Relaxed structures: Fd-3m ScNi2(111) on P42/mnm SnO2(100)

4 cells of ScNi2(111) on 5 of SnO2(100), with [10-1] along [010]; the film is strained by −1.7% and −4.3% in the plane and +2.3% along its normal. The learned potential PET-MAD placed the film on the substrate, for up to three pairs of terminations. DFT then relaxed up to 6 Å on each side of the interface, with the rest of the substrate held and the rest of the film rigid, and the same atoms of each slab alone.

The interface (48 Ni, 80 O, 24 Sc and 40 Sn atoms), relaxed in r2SCAN+rVV10:
192
Lattice="0 4.7519 0 -16.0241 0 0 0 0 44.8" pbc="T T F"
O -12.82 1.725 6.686
O -9.615 1.725 6.686
O -6.41 1.725 6.686
O -3.206 1.725 6.686
O -0.001 1.725 6.686
Sn -14.423 2.321 7.72
Sn -11.218 2.321 7.72
Sn -8.013 2.321 7.72
Sn -4.808 2.321 7.72
Sn -1.603 2.321 7.72
O -12.819 3.425 8.58
O -9.614 3.425 8.58
O -6.41 3.425 8.58
O -3.205 3.425 8.58
O 0 3.425 8.58
O -14.423 0.973 9.238
O -11.218 0.973 9.238
O -8.013 0.973 9.238
O -4.809 0.973 9.238
O -1.604 0.973 9.238
Sn -12.821 0.005 10.122
Sn -9.616 0.005 10.122
Sn -6.411 0.005 10.122
Sn -3.206 0.005 10.122
Sn -0.001 0.005 10.122
O -14.423 3.822 11.03
O -11.218 3.822 11.03
O -8.013 3.822 11.03
O -4.809 3.822 11.03
O -1.604 3.822 11.03
O -12.819 1.451 11.581
O -9.614 1.451 11.581
O -6.41 1.451 11.581
O -3.205 1.451 11.581
O 0 1.451 11.581
Sn -14.422 2.376 12.494
Sn -11.217 2.376 12.494
Sn -8.012 2.376 12.494
Sn -4.807 2.376 12.494
Sn -1.602 2.376 12.494
O -12.819 3.3 13.418
O -9.614 3.3 13.418
O -6.41 3.3 13.418
O -3.205 3.3 13.418
O 0 3.3 13.418
O -14.422 0.923 13.946
O -11.217 0.923 13.946
O -8.012 0.923 13.946
O -4.807 0.923 13.946
O -1.602 0.923 13.946
Sn -12.819 0 14.87
Sn -9.614 0 14.87
Sn -6.41 0 14.87
Sn -3.205 0 14.87
Sn 0 0 14.87
O -14.422 3.828 15.794
O -11.217 3.828 15.794
O -8.012 3.828 15.794
O -4.807 3.828 15.794
O -1.602 3.828 15.794
O -12.819 1.452 16.323
O -9.614 1.452 16.323
O -6.41 1.452 16.323
O -3.205 1.452 16.323
O 0 1.452 16.323
Sn -14.422 2.376 17.246
Sn -11.217 2.376 17.246
Sn -8.012 2.376 17.246
Sn -4.807 2.376 17.246
Sn -1.602 2.376 17.246
O -12.819 3.3 18.17
O -9.614 3.3 18.17
O -6.41 3.3 18.17
O -3.205 3.3 18.17
O 0 3.3 18.17
O -14.422 0.923 18.698
O -11.217 0.923 18.698
O -8.012 0.923 18.698
O -4.807 0.923 18.698
O -1.602 0.923 18.698
Sn -12.819 0 19.622
Sn -9.614 0 19.622
Sn -6.41 0 19.622
Sn -3.205 0 19.622
Sn 0 0 19.622
O -14.42 3.83 20.554
O -11.208 3.837 20.565
O -8.016 3.84 20.577
O -4.801 3.84 20.581
O -1.613 3.834 20.576
O -12.816 1.424 21.114
O -9.613 1.429 21.134
O -6.411 1.431 21.117
O -3.2 1.427 21.146
O -0.001 1.432 21.1
Sn -14.426 2.375 21.981
Sn -11.219 2.386 21.99
Sn -8.012 2.381 22
Sn -4.806 2.377 22
Sn -1.587 2.378 22.011
O -16.017 3.32 22.919
O -12.817 3.328 22.901
O -6.407 3.303 22.943
O -9.615 3.301 23.001
O -3.203 3.276 23.036
O -14.429 1.026 23.55
O -4.837 0.97 23.548
O -11.235 1.01 23.553
O -7.996 0.99 23.56
O -1.549 0.965 23.551
Sn -12.839 0.006 24.381
Sn -9.618 0.029 24.449
Sn -3.187 0.046 24.423
Sn -6.419 4.739 24.418
Sn -15.984 4.707 24.47
O -14.422 0.96 26.978
O -1.005 2.204 26.983
Sc -14.012 3.763 26.999
O -8.342 2.38 27.092
O -4.516 2.609 27.081
O -12.143 2.713 27.103
Sc -2.741 1.413 27.211
Sc -10.355 1.671 27.22
Sc -6.461 3.359 27.198
Ni -1.288 3.704 28.109
Ni -5.231 1.205 28.241
Ni -12.961 1.267 28.221
Ni -9.065 3.744 28.262
Sc -15.831 1.315 28.366
Sc -7.777 1.205 28.728
Sc -3.869 3.703 28.733
Sc -11.655 3.814 28.776
Ni -1.752 0.229 30.045
Ni -15.768 3.712 30.011
Ni -13.744 0.105 30.137
Ni -5.757 0.063 30.196
Ni -9.741 0.2 30.191
Ni -3.758 1.345 30.192
Ni -11.762 1.366 30.249
Ni -13.803 2.501 30.169
Ni -9.787 2.546 30.244
Ni -5.814 2.454 30.242
Ni -1.792 2.614 30.214
Ni -7.764 3.675 30.265
Sc -15.775 1.327 31.486
Sc -7.756 1.317 31.7
Sc -11.786 3.719 31.705
Sc -3.732 3.71 31.687
Ni -10.425 1.326 32.228
Ni -2.379 1.315 32.179
Ni -14.461 3.721 32.16
Ni -6.395 3.702 32.23
Sc -13.125 1.335 32.69
Sc -5.057 1.325 32.702
Sc -9.082 3.703 32.7
Sc -1.028 3.711 32.682
Ni -15.076 0.139 34.194
Ni -11.071 0.144 34.194
Ni -7.064 0.139 34.194
Ni -3.059 0.144 34.194
Ni -9.073 1.33 34.192
Ni -1.061 1.33 34.192
Ni -15.077 2.52 34.194
Ni -11.07 2.514 34.194
Ni -7.065 2.52 34.194
Ni -3.058 2.514 34.194
Ni -13.079 3.706 34.192
Ni -5.067 3.706 34.192
Sc -13.071 1.329 35.71
Sc -5.059 1.329 35.71
Sc -9.065 3.705 35.71
Sc -1.053 3.705 35.71
Ni -15.737 1.33 36.162
Ni -7.725 1.33 36.162
Ni -11.731 3.706 36.162
Ni -3.719 3.706 36.162
Sc -10.384 1.328 36.921
Sc -2.372 1.328 36.921
Sc -14.39 3.704 36.921
Sc -6.378 3.704 36.921
Ni -8.386 0.128 38.093
Ni -0.373 0.128 38.093
Ni -12.39 0.15 38.095
Ni -4.377 0.15 38.095
Ni -14.377 1.325 38.087
Ni -6.365 1.325 38.087
Ni -12.392 2.504 38.093
Ni -8.384 2.526 38.095
Ni -4.38 2.504 38.093
Ni -0.371 2.526 38.095
Ni -10.371 3.701 38.087
Ni -2.359 3.701 38.087

The strained slab of Fd-3m ScNi2(111) alone (48 Ni and 24 Sc atoms), relaxed in r2SCAN+rVV10:
72
Lattice="0 4.7519 0 -16.0241 0 0 0 0 24" pbc="T T F"
Sc -10.474 1.324 6.672
Sc -2.46 1.325 6.672
Sc -14.478 3.7 6.673
Sc -6.464 3.699 6.675
Ni -13.114 1.324 7.322
Ni -5.101 1.324 7.322
Ni -9.109 3.699 7.321
Ni -1.095 3.7 7.322
Sc -15.783 1.324 7.92
Sc -7.772 1.323 7.919
Sc -11.777 3.7 7.921
Sc -3.763 3.701 7.921
Ni -13.768 0.129 9.319
Ni -9.762 0.143 9.319
Ni -5.756 0.129 9.318
Ni -1.75 0.143 9.319
Ni -11.753 1.324 9.31
Ni -3.741 1.324 9.311
Ni -13.768 2.52 9.319
Ni -9.762 2.504 9.319
Ni -5.756 2.519 9.318
Ni -1.75 2.505 9.319
Ni -15.759 3.7 9.31
Ni -7.747 3.7 9.309
Sc -15.764 1.325 10.837
Sc -7.752 1.324 10.836
Sc -11.758 3.7 10.837
Sc -3.746 3.7 10.837
Ni -10.419 1.324 11.348
Ni -2.407 1.324 11.349
Ni -14.425 3.7 11.348
Ni -6.413 3.7 11.348
Sc -13.079 1.324 11.861
Sc -5.067 1.325 11.861
Sc -9.072 3.701 11.861
Sc -1.06 3.701 11.861
Ni -15.076 0.134 13.348
Ni -11.071 0.139 13.348
Ni -7.064 0.134 13.348
Ni -3.059 0.139 13.348
Ni -9.073 1.325 13.346
Ni -1.061 1.325 13.346
Ni -15.077 2.515 13.348
Ni -11.07 2.51 13.348
Ni -7.065 2.515 13.348
Ni -3.058 2.51 13.348
Ni -13.079 3.701 13.346
Ni -5.067 3.701 13.346
Sc -13.07 1.324 14.864
Sc -5.058 1.324 14.864
Sc -9.064 3.7 14.864
Sc -1.052 3.7 14.864
Ni -15.737 1.325 15.317
Ni -7.725 1.325 15.317
Ni -11.731 3.701 15.317
Ni -3.719 3.701 15.317
Sc -10.384 1.323 16.076
Sc -2.372 1.323 16.076
Sc -14.39 3.7 16.076
Sc -6.378 3.7 16.076
Ni -12.389 0.145 17.249
Ni -8.385 0.123 17.247
Ni -4.377 0.145 17.249
Ni -0.373 0.123 17.247
Ni -14.377 1.32 17.242
Ni -6.365 1.32 17.242
Ni -12.391 2.499 17.247
Ni -8.383 2.521 17.249
Ni -4.379 2.499 17.247
Ni -0.371 2.521 17.249
Ni -10.371 3.696 17.242
Ni -2.359 3.696 17.242
